Relaxed structures from a DFT study of the coincidence interface of RuAl(110) with Ta-terminated WC-type TaN(0001)

They can include metastable forms and reference structures, such as a clean host or a free molecule. Learned potentials proposed many of the starting structures, and made any amorphous part.

A periodic cell (Al72N60Ru72Ta80), relaxed in r2SCAN with the first 64 atoms held:
284
Lattice="5.9655 8.4365 0 -11.931 8.4365 0 0.6049 -0.4314 24.0188" pbc="T T T"
Ru -0.198 3.877 1.112
Ru 2.674 3.873 1.108
Ru -6.536 7.944 1.147
Ru -9.371 7.977 1.092
Ru -3.207 8.054 1.055
Ru 2.785 8.096 1.112
Ru 5.657 8.091 1.108
Ru -6.388 12.195 1.092
Ru -3.553 12.163 1.147
Ru -0.224 12.272 1.055
Ru -3.021 3.96 1.198
Ru -0.039 8.178 1.198
Al 1.196 1.733 1.344
Al -7.869 5.762 1.291
Al 4.179 5.951 1.344
Al -1.648 6.105 1.342
Al -4.887 9.981 1.291
Al 1.334 10.323 1.342
Al -4.742 5.963 1.355
Al -1.759 10.181 1.355
Al -1.744 1.773 1.576
Al 1.239 5.992 1.576
Al -7.832 10.123 1.56
Al -4.849 14.341 1.56
N -7.121 5.087 21.391
N -4.454 6.329 21.424
N -9.497 6.762 21.442
N -1.829 7.568 21.443
N -6.803 8.029 21.436
N -4.138 9.305 21.391
N -1.472 10.547 21.424
N -6.514 10.981 21.442
N 1.154 11.786 21.443
N -3.82 12.247 21.436
N 0.288 2.91 21.473
N 2.993 4.179 21.47
N -2.124 4.574 21.451
N 0.577 5.854 21.479
N 3.271 7.128 21.473
N 5.976 8.397 21.47
N 0.858 8.792 21.451
N -9.223 9.69 21.458
N 3.56 10.072 21.479
N -6.24 13.908 21.458
Ta 2.005 2.802 22.93
Ta -3.192 3.158 22.922
Ta -0.463 4.375 22.917
Ta -5.48 4.962 22.904
Ta -2.798 6.119 22.917
Ta -7.744 6.663 22.874
Ta 4.987 7.02 22.93
Ta -0.21 7.376 22.922
Ta -5.074 7.925 22.891
Ta -10.173 8.265 22.916
Ta 2.52 8.593 22.917
Ta -2.498 9.18 22.904
Ta -7.499 9.578 22.941
Ta 0.185 10.337 22.917
Ta -4.761 10.881 22.874
Ta -2.091 12.143 22.891
Ta -7.19 12.484 22.916
Ta -4.517 13.796 22.941
Ta -0.699 1.495 22.971
Ta 2.284 5.713 22.971
Ru -6.281 5.933 3.345
Al -4.774 8.023 3.33
Ru -3.298 10.151 3.345
Al -1.791 12.241 3.33
Al -4.739 3.881 3.35
Al 1.21 3.879 3.418
Ru -3.242 5.973 3.382
Ru -0.288 5.989 3.447
Al -10.755 8.017 3.396
Al -7.817 8.03 3.424
Al -1.756 8.1 3.35
Al 4.193 8.097 3.418
Ru -6.263 10.116 3.397
Ru -0.259 10.191 3.382
Ru 2.694 10.207 3.447
Al -7.772 12.236 3.396
Al -4.834 12.248 3.424
Ru -3.28 14.334 3.397
Ru -0.244 1.739 3.473
Al -1.719 3.862 3.452
Ru 2.739 5.957 3.473
Al 1.263 8.081 3.452
Ru -9.308 10.163 3.453
Ru -6.325 14.382 3.453
Ru 2.692 3.842 5.521
Ru -3.269 3.852 5.514
Ru -0.288 3.858 5.542
Al -7.75 5.931 5.51
Al -4.766 5.943 5.493
Ru -9.261 8.044 5.498
Ru -6.251 8.036 5.472
Ru -3.271 8.053 5.473
Ru -0.286 8.07 5.514
Ru 2.695 8.077 5.542
Ru 5.675 8.06 5.521
Al -7.751 10.148 5.524
Al -4.767 10.149 5.51
Al -1.783 10.161 5.493
Ru -6.279 12.262 5.498
Ru -3.268 12.254 5.472
Ru -0.288 12.271 5.473
Al -4.769 14.366 5.524
Al -1.776 1.744 5.574
Al 1.192 1.738 5.6
Al -1.782 5.961 5.565
Al 1.207 5.963 5.574
Al 4.175 5.956 5.6
Al 1.201 10.179 5.565
Al -7.75 8.043 7.549
Al -4.767 12.262 7.549
Al -4.767 3.824 7.611
Al 1.202 3.852 7.63
Ru -6.265 5.926 7.614
Al -4.769 8.039 7.588
Al -1.785 8.042 7.611
Al -10.724 8.068 7.614
Al 4.185 8.07 7.63
Ru -3.282 10.144 7.614
Ru -9.218 10.174 7.644
Ru -6.258 10.152 7.626
Al -7.741 12.286 7.614
Al -1.786 12.257 7.588
Ru -6.236 14.392 7.644
Ru -3.275 14.37 7.626
Ru -0.298 1.75 7.683
Al -1.788 3.851 7.665
Ru -3.285 5.935 7.65
Ru -0.286 5.958 7.687
Ru 2.685 5.968 7.683
Al 1.195 8.069 7.665
Ru -0.302 10.153 7.65
Ru 2.696 10.176 7.687
Al 1.268 1.748 9.725
Ru 2.696 3.876 9.731
Al -7.761 5.901 9.736
Al -4.839 5.917 9.709
Al 4.251 5.966 9.725
Ru -6.318 8.043 9.684
Ru -3.28 8.002 9.731
Ru -9.185 8.051 9.69
Ru 5.678 8.094 9.731
Al -4.778 10.119 9.736
Al -1.856 10.136 9.709
Ru -0.297 12.22 9.731
Ru -6.203 12.269 9.69
Ru -3.335 12.261 9.684
Al -1.763 1.774 9.826
Ru -3.303 3.831 9.804
Ru -0.263 3.868 9.786
Al -1.795 5.916 9.811
Al 1.22 5.992 9.826
Ru -0.32 8.049 9.804
Ru 2.719 8.086 9.786
Al 1.187 10.134 9.811
Al -7.73 10.198 9.75
Al -4.747 14.416 9.75
Al -4.843 8.011 11.574
Al -10.685 8.098 11.591
Al -1.861 12.229 11.574
Al -7.703 12.316 11.591
Al -4.888 3.649 11.849
Al -1.766 3.859 11.805
Al 1.335 3.995 11.83
Al -1.905 7.867 11.849
Al -7.74 8.056 11.803
Al 1.217 8.077 11.805
Al 4.318 8.213 11.83
Al -4.757 12.275 11.803
Ru -0.04 1.853 11.976
Ru -3.555 5.837 11.991
Ru 2.943 6.071 11.976
Ru -0.572 10.055 11.991
Ru -6.266 10.195 12.042
Ru -3.284 14.413 12.042
Ru -6.384 5.86 12.051
Ru -0.227 5.944 12.104
Ru -3.401 10.078 12.051
Ru -9.143 10.198 12.052
Ru 2.756 10.162 12.104
Ru -6.16 14.416 12.052
Ta -7.786 6.586 14.244
Ta -5.11 7.894 14.211
Ta -10.247 8.252 14.213
Ta -7.543 9.56 14.238
Ta -4.803 10.804 14.244
Ta -2.127 12.112 14.211
Ta -7.264 12.47 14.213
Ta -4.56 13.778 14.238
Ta -0.803 1.467 14.273
Ta 1.922 2.692 14.272
Ta -3.091 3.263 14.273
Ta -0.412 4.423 14.268
Ta -5.356 4.971 14.284
Ta 2.18 5.685 14.273
Ta -2.684 6.223 14.269
Ta 4.905 6.91 14.272
Ta -0.108 7.481 14.273
Ta 2.571 8.642 14.268
Ta -2.373 9.189 14.284
Ta 0.298 10.441 14.269
N 0.261 2.881 15.743
N 2.963 4.168 15.714
N -7.108 5.079 15.71
N 0.556 5.869 15.746
N -4.415 6.339 15.717
N 3.243 7.099 15.743
N -6.834 8.013 15.7
N 5.946 8.387 15.714
N -4.125 9.298 15.71
N -9.256 9.667 15.71
N 3.539 10.087 15.746
N -1.432 10.557 15.717
N -6.55 10.938 15.7
N -3.851 12.231 15.7
N -6.273 13.885 15.71
N -3.567 15.157 15.7
N -4.735 3.389 15.772
N -2.069 4.628 15.754
N -1.752 7.607 15.772
N 0.914 8.846 15.754
Ta 1.98 2.774 17.15
Ta -5.443 4.926 17.149
Ta -7.836 6.609 17.126
Ta 4.963 6.992 17.15
Ta -5.144 7.881 17.117
Ta -10.243 8.264 17.125
Ta -2.46 9.144 17.149
Ta -7.548 9.545 17.131
Ta -4.854 10.827 17.126
Ta -2.161 12.099 17.117
Ta -7.26 12.483 17.125
Ta -4.565 13.763 17.131
Ta -0.707 1.501 17.161
Ta -3.071 3.215 17.164
Ta -0.4 4.46 17.163
Ta 2.276 5.719 17.161
Ta -2.761 6.182 17.156
Ta -0.088 7.433 17.164
Ta 2.583 8.678 17.163
Ta 0.222 10.4 17.156
N 0.294 2.909 18.604
N 2.985 4.184 18.595
N -2.084 4.612 18.6
N -7.142 5.061 18.566
N 0.597 5.867 18.606
N -4.457 6.329 18.577
N 3.276 7.128 18.604
N -1.779 7.579 18.594
N -6.838 8.017 18.567
N 5.968 8.403 18.595
N 0.898 8.83 18.6
N -4.159 9.279 18.566
N -9.237 9.676 18.584
N 3.58 10.085 18.606
N -1.474 10.547 18.577
N -6.552 10.956 18.573
N 1.203 11.797 18.594
N -3.855 12.236 18.567
N -6.254 13.894 18.584
N -3.57 15.174 18.573
Ta 1.992 2.781 20.038
Ta -3.089 3.194 20.04
Ta -0.406 4.459 20.045
Ta -5.451 4.919 20.016
Ta -2.78 6.162 20.029
Ta -7.831 6.616 20.002
Ta 4.974 6.999 20.038
Ta -0.106 7.412 20.04
Ta -5.145 7.881 20.004
Ta -10.229 8.283 20.026
Ta 2.577 8.677 20.045
Ta -2.469 9.137 20.016
Ta -7.534 9.562 20.03
Ta 0.203 10.38 20.029
Ta -4.849 10.834 20.002
Ta -2.162 12.099 20.004
Ta -7.246 12.501 20.026
Ta -4.552 13.78 20.03
Ta -0.701 1.505 20.058
Ta 2.281 5.723 20.058

A slab (Al72N60Ru72Ta80), relaxed in r2SCAN with the first 64 atoms held:
284
Lattice="5.9655 8.4365 0 -11.931 8.4365 0 0 0 34.9116" pbc="T T F"
N -2.124 4.574 13.739
N -7.121 5.087 13.68
N -4.454 6.329 13.712
N -9.497 6.762 13.731
N -1.829 7.568 13.731
N -6.803 8.029 13.725
N 0.858 8.792 13.739
N -4.138 9.305 13.68
N -9.223 9.69 13.746
N -1.472 10.547 13.712
N -6.514 10.981 13.731
N 1.154 11.786 13.731
N -3.82 12.247 13.725
N -6.24 13.908 13.746
N 0.288 2.91 13.762
N 0.577 5.854 13.768
N 3.271 7.128 13.762
N 3.56 10.072 13.768
N -8.938 12.615 13.759
N -5.955 16.833 13.759
Ta -3.192 3.158 15.211
Ta -0.463 4.375 15.206
Ta -5.48 4.962 15.192
Ta -2.798 6.119 15.206
Ta -7.744 6.663 15.162
Ta -0.21 7.376 15.211
Ta -5.074 7.925 15.179
Ta -10.173 8.265 15.205
Ta 2.52 8.593 15.206
Ta -2.498 9.18 15.192
Ta -7.499 9.578 15.23
Ta 0.185 10.337 15.206
Ta -4.761 10.881 15.162
Ta -9.926 11.239 15.219
Ta -2.091 12.143 15.179
Ta -7.19 12.484 15.205
Ta -4.517 13.796 15.23
Ta -6.944 15.457 15.219
Ta -0.699 1.495 15.259
Ta 2.284 5.713 15.259
Ru 0.407 3.446 17.419
Ru -8.766 7.546 17.399
Ru -2.602 7.623 17.363
Ru 3.39 7.664 17.419
Ru -5.783 11.764 17.399
Ru 0.381 11.841 17.363
Ru -8.652 11.878 17.416
Ru -5.669 16.096 17.416
Ru -2.416 3.528 17.505
Ru -5.931 7.513 17.455
Ru 0.566 7.746 17.505
Ru -2.948 11.731 17.455
Al -7.264 5.331 17.598
Al -1.043 5.674 17.649
Al -4.282 9.549 17.598
Al 1.939 9.892 17.649
Al -4.137 5.532 17.663
Al -10.13 9.738 17.651
Al -1.155 9.75 17.663
Al -7.148 13.956 17.651
Al -1.139 1.342 17.884
Al 1.844 5.56 17.884
Al -7.227 9.692 17.868
Al -4.244 13.91 17.868
Ta -5.459 4.899 6.547
Ta -7.848 6.593 6.547
Ta -5.162 7.856 6.545
Ta -2.476 9.118 6.547
Ta -4.865 10.811 6.547
Ta -2.179 12.074 6.545
Ta -0.692 1.522 6.567
Ta -3.074 3.207 6.559
Ta -0.392 4.473 6.565
Ta 2.291 5.74 6.567
Ta -2.775 6.161 6.552
Ta -0.091 7.425 6.559
Ta -10.237 8.279 6.56
Ta 2.591 8.691 6.565
Ta -7.552 9.546 6.554
Ta 0.208 10.38 6.552
Ta -9.939 11.228 6.565
Ta -7.254 12.497 6.56
Ta -4.569 13.764 6.554
Ta -6.956 15.446 6.565
N 0.303 2.928 8.036
N -2.081 4.614 8.027
N 0.602 5.879 8.034
N -4.464 6.309 8.015
N 3.285 7.146 8.036
N -1.781 7.57 8.02
N -6.851 8.002 8.015
N 0.901 8.832 8.027
N -4.166 9.265 8.012
N -9.241 9.685 8.029
N 3.585 10.097 8.034
N -1.481 10.527 8.015
N -6.555 10.953 8.022
N 1.202 11.788 8.02
N -3.868 12.22 8.015
N -8.944 12.634 8.034
N -1.183 13.483 8.012
N -6.258 13.903 8.029
N -3.572 15.171 8.022
N -5.961 16.852 8.034
Ta -0.691 1.524 9.445
Ta -3.075 3.21 9.435
Ta -0.392 4.474 9.441
Ta -5.456 4.906 9.418
Ta 2.292 5.742 9.445
Ta -2.774 6.166 9.426
Ta -7.841 6.6 9.419
Ta -0.092 7.428 9.435
Ta -5.156 7.863 9.416
Ta -10.232 8.282 9.436
Ta 2.59 8.692 9.441
Ta -2.473 9.124 9.418
Ta -7.545 9.551 9.429
Ta 0.209 10.385 9.426
Ta -4.858 10.818 9.419
Ta -9.936 11.23 9.442
Ta -2.174 12.082 9.416
Ta -7.249 12.5 9.436
Ta -4.562 13.77 9.429
Ta -6.953 15.448 9.442
N 0.299 2.922 10.892
N -2.087 4.61 10.879
N -7.142 5.055 10.856
N 0.6 5.873 10.888
N -4.462 6.314 10.861
N 3.282 7.14 10.892
N -1.784 7.57 10.87
N -6.844 8.014 10.864
N 0.896 8.828 10.879
N -4.16 9.273 10.856
N -9.232 9.688 10.882
N 3.582 10.091 10.888
N -1.479 10.532 10.861
N -6.551 10.957 10.872
N 1.198 11.788 10.87
N -3.861 12.232 10.864
N -8.943 12.635 10.89
N -6.249 13.906 10.882
N -3.568 15.175 10.872
N -5.96 16.853 10.89
Ta -0.701 1.511 12.348
Ta -3.09 3.194 12.322
Ta -0.406 4.462 12.331
Ta -5.453 4.913 12.301
Ta 2.282 5.729 12.348
Ta -2.782 6.159 12.312
Ta -7.831 6.614 12.295
Ta -0.107 7.413 12.322
Ta -5.145 7.876 12.295
Ta -10.227 8.287 12.322
Ta 2.577 8.681 12.331
Ta -2.47 9.132 12.301
Ta -7.533 9.563 12.325
Ta 0.201 10.377 12.312
Ta -4.848 10.832 12.295
Ta -9.938 11.224 12.331
Ta -2.162 12.095 12.295
Ta -7.244 12.506 12.322
Ta -4.55 13.781 12.325
Ta -6.955 15.442 12.331
Ru -5.681 5.507 19.649
Al -4.176 7.595 19.645
Ru -2.698 9.725 19.649
Al -1.193 11.813 19.645
Al 1.817 3.44 19.724
Al -4.138 3.45 19.654
Ru -2.642 5.545 19.679
Ru 0.318 5.556 19.746
Al -10.145 7.585 19.715
Al -7.214 7.597 19.742
Al -1.155 7.668 19.654
Al 4.8 7.658 19.724
Ru -5.662 9.685 19.709
Ru 0.34 9.764 19.679
Ru 3.301 9.774 19.746
Al -7.162 11.804 19.715
Al -4.231 11.815 19.742
Ru -2.679 13.903 19.709
Ru 0.361 1.3 19.773
Al -1.114 3.431 19.759
Ru 3.344 5.518 19.773
Al 1.868 7.649 19.759
Ru -8.698 9.726 19.759
Ru -5.715 13.945 19.759
Ru -2.673 3.42 21.813
Ru 0.326 3.423 21.845
Al -7.144 5.503 21.819
Al -4.166 5.521 21.785
Al -1.186 5.528 21.842
Ru -8.651 7.608 21.833
Ru -5.657 7.613 21.804
Ru -2.668 7.631 21.783
Ru 0.31 7.638 21.813
Ru 3.309 7.641 21.845
Al -7.153 9.717 21.837
Al -4.161 9.721 21.819
Al -1.183 9.739 21.785
Al 1.797 9.746 21.842
Ru -8.636 11.838 21.838
Ru -5.668 11.826 21.833
Ru -2.674 11.831 21.804
Ru 0.314 11.849 21.783
Al -4.171 13.936 21.837
Ru -5.653 16.056 21.838
Al -1.166 1.312 21.857
Al 1.817 5.53 21.857
Al -10.131 9.732 21.896
Al -7.148 13.951 21.896
Al -4.169 3.408 23.913
Al -1.182 3.416 23.932
Ru -5.649 5.516 23.927
Ru -2.682 5.519 23.933
Ru 0.313 5.524 23.95
Al -10.131 7.623 23.946
Al -7.145 7.616 23.925
Al -4.159 7.627 23.906
Al -1.186 7.626 23.913
Al 1.801 7.635 23.932
Ru -5.656 9.727 23.941
Ru -2.667 9.735 23.927
Ru 0.301 9.738 23.933
Ru 3.296 9.743 23.95
Al -7.148 11.841 23.946
Al -4.163 11.835 23.925
Al -1.176 11.846 23.906
Ru -2.674 13.945 23.941
Ru 0.308 1.302 23.972
Al 1.809 3.408 23.95
Ru 3.29 5.521 23.972
Al 4.791 7.626 23.95
Ru -8.63 9.729 23.965
Ru -5.647 13.947 23.965
Ru -2.677 3.412 26.026
Ru 0.308 3.41 26.039
Al -7.145 5.514 26.037
Al -4.166 5.516 26.037
Al -1.183 5.518 26.04
Ru -8.633 7.621 26.036
Ru -5.651 7.622 26.02
Ru -2.674 7.626 26.016
Ru 0.306 7.63 26.026
Ru 3.291 7.628 26.039
Al -4.162 9.733 26.037
Al -1.183 9.734 26.037
Al 1.8 9.736 26.04
Ru -8.636 11.844 26.046
Ru -5.651 11.84 26.036
Ru -2.668 11.84 26.02
Ru 0.309 11.844 26.016
Ru -5.653 16.062 26.046
Al -1.187 1.3 26.062
Al 1.796 5.518 26.062
Al -10.125 9.734 26.065
Al -7.141 9.733 26.058
Al -7.142 13.953 26.065
Al -4.158 13.951 26.058
Ru 0.307 1.293 28.15
Al -4.167 3.409 28.109
Al -1.189 3.402 28.118
Al 1.798 3.403 28.127
Ru -5.654 5.518 28.128
Ru -2.674 5.518 28.129
Ru 0.301 5.515 28.142
Ru 3.29 5.512 28.15
Al -10.124 7.623 28.127
Al -7.138 7.629 28.117
Al -4.159 7.625 28.106
Al -1.185 7.627 28.109
Al 1.794 7.621 28.118
Al 4.78 7.621 28.127
Ru -5.643 9.733 28.138
Ru -2.671 9.736 28.128
Ru 0.309 9.736 28.129
Ru 3.283 9.733 28.142
Al -7.141 11.841 28.127
Al -4.155 11.847 28.117
Al -1.177 11.843 28.106
Ru -2.66 13.952 28.138
Ru -8.634 9.731 28.15
Ru -5.651 13.949 28.15

A slab (Al72N60Ru72Ta80), relaxed in r2SCAN with the first 64 atoms held:
284
Lattice="5.9655 8.4365 0 -11.931 8.4365 0 0 0 35.27" pbc="T T F"
N -7.121 5.087 16.317
N -4.454 6.329 16.349
N -4.138 9.305 16.317
N -1.472 10.547 16.349
N 0.288 2.91 16.399
N -2.124 4.574 16.376
N 0.577 5.854 16.405
N -9.497 6.762 16.368
N 3.271 7.128 16.399
N -1.829 7.568 16.368
N -6.803 8.029 16.362
N 0.858 8.792 16.376
N -9.223 9.69 16.383
N 3.56 10.072 16.405
N -6.514 10.981 16.368
N 1.154 11.786 16.368
N -3.82 12.247 16.362
N -8.938 12.615 16.396
N -6.24 13.908 16.383
N -5.955 16.833 16.396
Ta -3.192 3.158 17.848
Ta -0.463 4.375 17.843
Ta -5.48 4.962 17.829
Ta -2.798 6.119 17.843
Ta -7.744 6.663 17.799
Ta -0.21 7.376 17.848
Ta -5.074 7.925 17.816
Ta -10.173 8.265 17.842
Ta 2.52 8.593 17.843
Ta -2.498 9.18 17.829
Ta 0.185 10.337 17.843
Ta -4.761 10.881 17.799
Ta -2.091 12.143 17.816
Ta -7.19 12.484 17.842
Ta -0.699 1.495 17.896
Ta 2.284 5.713 17.896
Ta -7.499 9.578 17.867
Ta -9.926 11.239 17.856
Ta -4.517 13.796 17.867
Ta -6.944 15.457 17.856
Ru -8.766 7.546 20.036
Ru -2.602 7.623 20
Ru -5.783 11.764 20.036
Ru 0.381 11.841 20
Ru 0.407 3.446 20.056
Ru -2.416 3.528 20.142
Ru -5.931 7.513 20.092
Ru 0.566 7.746 20.142
Ru 3.39 7.664 20.056
Ru -2.948 11.731 20.092
Ru -8.652 11.878 20.053
Ru -5.669 16.096 20.053
Al -7.264 5.331 20.235
Al -4.282 9.549 20.235
Al -4.137 5.532 20.3
Al -1.043 5.674 20.286
Al -10.13 9.738 20.288
Al -1.155 9.75 20.3
Al 1.939 9.892 20.286
Al -7.148 13.956 20.288
Al -1.139 1.342 20.521
Al 1.844 5.56 20.521
Al -7.227 9.692 20.505
Al -4.244 13.91 20.505
Al -5.035 8.01 6.314
Al -10.595 8.394 6.34
Al -2.052 12.228 6.314
Al -7.613 12.612 6.34
Al -1.982 3.985 6.699
Al 1.001 8.203 6.699
Al 1.679 4.218 6.782
Al -2.084 7.752 6.838
Al -7.774 8.084 6.75
Al 4.661 8.436 6.782
Al 0.898 11.97 6.838
Al -4.791 12.302 6.75
Ru -0.044 2.316 7.047
Ru -3.8 5.806 7.036
Ru 2.939 6.534 7.047
Ru -0.817 10.024 7.036
Ru -9.066 10.339 7.05
Ru -6.083 14.558 7.05
Ru -6.527 5.788 7.076
Ru -0.201 5.904 7.081
Ru -3.545 10.006 7.076
Ru 2.782 10.122 7.081
Ru -6.366 10.282 7.058
Ru -3.383 14.5 7.058
Ta -5.118 7.897 9.104
Ta -10.249 8.273 9.112
Ta -2.135 12.115 9.104
Ta -7.266 12.491 9.112
Ta -0.735 1.489 9.218
Ta -3.119 3.21 9.182
Ta -0.408 4.442 9.16
Ta -5.392 4.94 9.226
Ta 2.248 5.707 9.218
Ta -2.722 6.188 9.207
Ta -7.798 6.597 9.18
Ta -0.136 7.428 9.182
Ta 2.574 8.66 9.16
Ta -2.409 9.158 9.226
Ta -7.53 9.578 9.188
Ta 0.26 10.407 9.207
Ta -4.815 10.815 9.18
Ta -9.978 11.171 9.204
Ta -4.548 13.796 9.188
Ta -6.995 15.389 9.204
N -7.125 5.072 10.638
N -4.432 6.332 10.632
N -6.825 8.014 10.633
N -4.143 9.291 10.638
N -9.25 9.68 10.643
N -1.449 10.551 10.632
N -6.552 10.955 10.628
N -3.842 12.232 10.633
N -6.267 13.898 10.643
N -3.569 15.174 10.628
N 0.271 2.898 10.67
N -4.748 3.377 10.699
N -2.076 4.612 10.669
N 0.568 5.866 10.663
N 3.254 7.116 10.67
N -1.766 7.595 10.699
N 0.907 8.831 10.669
N 3.551 10.084 10.663
N -8.945 12.611 10.663
N -5.962 16.83 10.663
Ta -5.148 7.877 12.038
Ta -2.165 12.095 12.038
Ta -0.701 1.506 12.089
Ta -3.074 3.211 12.082
Ta -0.399 4.462 12.08
Ta -5.448 4.919 12.075
Ta 2.282 5.725 12.089
Ta -2.765 6.174 12.079
Ta -7.836 6.61 12.054
Ta -0.091 7.429 12.082
Ta -10.237 8.273 12.052
Ta 2.584 8.681 12.08
Ta -2.466 9.137 12.075
Ta -7.545 9.55 12.062
Ta 0.218 10.392 12.079
Ta -4.853 10.828 12.054
Ta -9.945 11.218 12.081
Ta -7.255 12.491 12.052
Ta -4.562 13.768 12.062
Ta -6.962 15.436 12.081
N 0.295 2.914 13.53
N -2.085 4.609 13.523
N -7.144 5.059 13.492
N 0.597 5.867 13.529
N -4.46 6.326 13.502
N -9.534 6.741 13.502
N 3.278 7.133 13.53
N -1.781 7.574 13.519
N -6.837 8.018 13.497
N 0.897 8.827 13.523
N -4.161 9.277 13.492
N -9.235 9.68 13.514
N 3.579 10.086 13.529
N -1.477 10.544 13.502
N -6.551 10.959 13.502
N 1.202 11.792 13.519
N -3.855 12.236 13.497
N -8.942 12.626 13.526
N -6.252 13.899 13.514
N -5.959 16.845 13.526
Ta -5.452 4.917 14.941
Ta -7.831 6.616 14.928
Ta -5.145 7.88 14.929
Ta -2.469 9.135 14.941
Ta -4.848 10.834 14.928
Ta -2.162 12.098 14.929
Ta -0.701 1.507 14.984
Ta -3.089 3.193 14.963
Ta -0.406 4.46 14.968
Ta 2.282 5.725 14.984
Ta -2.781 6.16 14.952
Ta -0.106 7.412 14.963
Ta -10.227 8.285 14.953
Ta 2.577 8.678 14.968
Ta -7.533 9.563 14.957
Ta 0.202 10.378 14.952
Ta -9.939 11.22 14.965
Ta -7.245 12.503 14.953
Ta -4.55 13.781 14.957
Ta -6.956 15.438 14.965
Al -4.136 3.446 22.29
Ru -5.681 5.497 22.289
Ru -2.639 5.538 22.321
Al -4.177 7.586 22.279
Al -1.154 7.664 22.29
Ru -5.658 9.677 22.348
Ru -2.698 9.716 22.289
Ru 0.343 9.756 22.321
Al -1.194 11.804 22.279
Ru -2.676 13.896 22.348
Ru 0.367 1.29 22.416
Al -1.111 3.419 22.397
Al 1.817 3.439 22.361
Ru 0.315 5.548 22.386
Ru 3.349 5.509 22.416
Al -10.145 7.573 22.354
Al -7.216 7.594 22.378
Al 1.872 7.637 22.397
Al 4.8 7.657 22.361
Ru -8.703 9.721 22.4
Ru 3.298 9.766 22.386
Al -7.162 11.791 22.354
Al -4.233 11.812 22.378
Ru -5.721 13.939 22.4
Al -4.166 5.507 24.424
Ru -5.656 7.599 24.438
Ru -2.669 7.616 24.421
Al -1.184 9.725 24.424
Ru -2.674 11.817 24.438
Ru 0.314 11.834 24.421
Al -1.165 1.298 24.497
Ru -2.671 3.408 24.452
Ru 0.327 3.409 24.488
Al -7.144 5.491 24.457
Al -1.183 5.514 24.481
Al 1.817 5.516 24.497
Ru -8.652 7.595 24.474
Ru 0.312 7.626 24.452
Ru 3.309 7.627 24.488
Al -10.131 9.719 24.542
Al -7.153 9.703 24.475
Al -4.162 9.709 24.457
Al 1.8 9.733 24.481
Ru -8.635 11.825 24.483
Ru -5.669 11.813 24.474
Al -7.148 13.937 24.542
Al -4.171 13.922 24.475
Ru -5.653 16.043 24.483
Al -4.167 3.39 26.544
Ru -5.648 5.496 26.544
Al -4.161 7.609 26.536
Al -1.184 7.608 26.544
Ru -2.666 9.714 26.544
Al -1.178 11.827 26.536
Ru 0.306 1.285 26.6
Al -1.184 3.398 26.571
Al 1.81 3.389 26.596
Ru -2.682 5.503 26.552
Ru 0.313 5.506 26.573
Ru 3.288 5.504 26.6
Al -10.131 7.605 26.591
Al -7.142 7.599 26.558
Al 1.799 7.616 26.571
Al 4.793 7.607 26.596
Ru -8.627 9.709 26.591
Ru -5.655 9.71 26.56
Ru 0.3 9.721 26.552
Ru 3.296 9.724 26.573
Al -7.149 11.823 26.591
Al -4.159 11.817 26.558
Ru -5.644 13.927 26.591
Ru -2.672 13.928 26.56
Al -7.139 5.493 28.632
Al -4.169 5.495 28.637
Al -1.19 5.493 28.641
Ru -2.674 7.602 28.644
Al -4.156 9.711 28.632
Al -1.186 9.713 28.637
Al 1.792 9.712 28.641
Ru 0.308 11.82 28.644
Al -1.193 1.275 28.67
Ru -2.684 3.39 28.66
Ru 0.301 3.387 28.68
Al 1.79 5.493 28.67
Ru -8.622 7.603 28.674
Ru -5.647 7.6 28.651
Ru 0.298 7.608 28.66
Ru 3.284 7.605 28.68
Al -10.123 9.713 28.672
Al -7.13 9.717 28.66
Ru -8.634 11.822 28.695
Ru -5.639 11.821 28.674
Ru -2.664 11.818 28.651
Al -7.14 13.931 28.672
Al -4.147 13.935 28.66
Ru -5.651 16.04 28.695
